Relaxed structures: Si0.375Ge0.625/Si on Si0.875Ge0.125(001)

Each layer is strained to the substrate's lattice, and an alloy is one quasirandom cell.

Bulk Si0.375Ge0.625, strained in its (001) plane (20 Ge and 12 Si atoms), relaxed in r2SCAN+rVV10:
32
Lattice="7.7202 0 0 0 7.7202 0 0 0 11.2682" pbc="T T T"
Si 3.885 0.005 0.685
Si 7.696 0.002 0.732
Si 0.003 3.86 0.715
Si 3.858 3.857 0.669
Si 5.779 0.023 2.081
Ge 5.78 3.834 2.078
Ge 1.942 3.891 2.083
Ge 1.941 7.69 2.086
Ge 1.933 1.935 3.497
Si 5.785 1.906 3.47
Si 1.959 5.785 3.518
Ge 5.761 5.814 3.492
Ge 3.893 1.931 4.896
Ge 7.685 1.931 4.896
Ge 0.023 5.787 4.902
Si 3.839 5.787 4.901
Ge 0.005 0.003 6.343
Ge 3.885 3.883 6.328
Ge 3.855 7.697 6.308
Ge 7.695 3.857 6.362
Ge 1.943 0.028 7.782
Ge 1.942 3.834 7.783
Si 5.778 3.867 7.758
Ge 5.779 7.712 7.757
Si 1.959 1.927 9.202
Ge 5.76 1.956 9.171
Ge 1.956 5.794 9.208
Ge 5.763 5.763 9.178
Ge 0.022 1.93 10.591
Si 3.84 1.93 10.59
Si 3.872 5.791 10.612
Ge 7.708 5.792 10.614

A superlattice of the two layers (28 Ge and 68 Si atoms), relaxed in r2SCAN:
96
Lattice="7.7202 0 0 0 7.7202 0 0 0 33.1382" pbc="T T T"
Si 3.884 -0.001 0.685
Si 0 3.868 0.666
Si 3.862 3.862 0.658
Si 7.698 7.714 0.694
Si 5.788 0.017 2.063
Ge 5.788 3.841 2.059
Ge 1.934 3.893 2.057
Ge 1.933 7.688 2.071
Si 5.79 1.906 3.45
Ge 1.929 1.937 3.479
Si 1.955 5.783 3.503
Ge 5.764 5.815 3.484
Ge 3.894 1.932 4.879
Ge 7.684 1.932 4.887
Ge 0.024 5.787 4.897
Si 3.838 5.787 4.889
Ge 0.006 0.004 6.339
Ge 3.885 3.882 6.32
Ge 3.854 7.697 6.299
Ge 7.694 3.856 6.359
Ge 1.944 0.028 7.781
Ge 1.942 3.833 7.781
Si 5.776 3.867 7.756
Ge 5.777 7.712 7.755
Si 1.959 1.927 9.204
Ge 5.759 1.957 9.173
Ge 1.956 5.794 9.211
Ge 5.762 5.762 9.18
Ge 0.021 1.93 10.597
Si 3.84 1.931 10.595
Si 3.873 5.79 10.618
Ge 7.707 5.791 10.622
Si 3.857 3.856 11.947
Si 3.886 0.005 11.96
Si 7.694 0.003 12.009
Si 0.003 3.859 11.996
Si 5.777 0.025 13.362
Ge 5.778 3.832 13.361
Ge 1.943 3.892 13.37
Ge 1.942 7.689 13.361
Ge 1.935 1.927 14.781
Si 5.782 1.905 14.76
Si 1.961 5.793 14.802
Ge 5.757 5.816 14.773
Ge 3.891 1.924 16.199
Ge 7.687 1.924 16.189
Ge 0.019 5.794 16.185
Si 3.842 5.794 16.195
Si 3.866 3.884 17.567
Si 7.713 3.861 17.581
Si 3.86 7.695 17.577
Si 7.718 7.718 17.591
Si 1.932 0.001 18.927
Si 1.932 3.858 18.917
Si 5.786 3.87 18.929
Si 5.787 7.71 18.93
Si 1.933 1.932 20.279
Si 5.787 1.93 20.274
Si 1.93 5.788 20.278
Si 5.79 5.789 20.291
Si 3.861 1.931 21.635
Si 7.719 1.931 21.63
Si 0.002 5.789 21.637
Si 3.857 5.789 21.637
Si 0.001 0.001 22.988
Si 3.86 0 22.989
Si 0.001 3.858 22.989
Si 3.86 3.859 22.99
Si 1.93 0.001 24.343
Si 5.791 0 24.343
Si 1.93 3.859 24.343
Si 5.791 3.86 24.343
Si 1.931 1.93 25.697
Si 5.79 1.931 25.698
Si 1.931 5.79 25.697
Si 5.79 5.79 25.698
Si 0.001 1.931 27.051
Si 3.86 1.931 27.051
Si 0.001 5.79 27.051
Si 3.86 5.79 27.052
Si 0.001 0.001 28.403
Si 3.86 0.001 28.404
Si 0.002 3.86 28.407
Si 3.859 3.86 28.408
Si 1.93 -0.001 29.757
Si 5.792 0.003 29.757
Si 1.93 3.861 29.767
Si 5.792 3.858 29.758
Si 1.927 1.924 31.116
Si 5.794 1.93 31.117
Si 1.929 5.797 31.121
Si 5.792 5.791 31.103
Si 0.002 1.925 32.476
Si 3.859 1.925 32.465
Si 3.87 5.796 32.461
Si 7.711 5.796 32.464
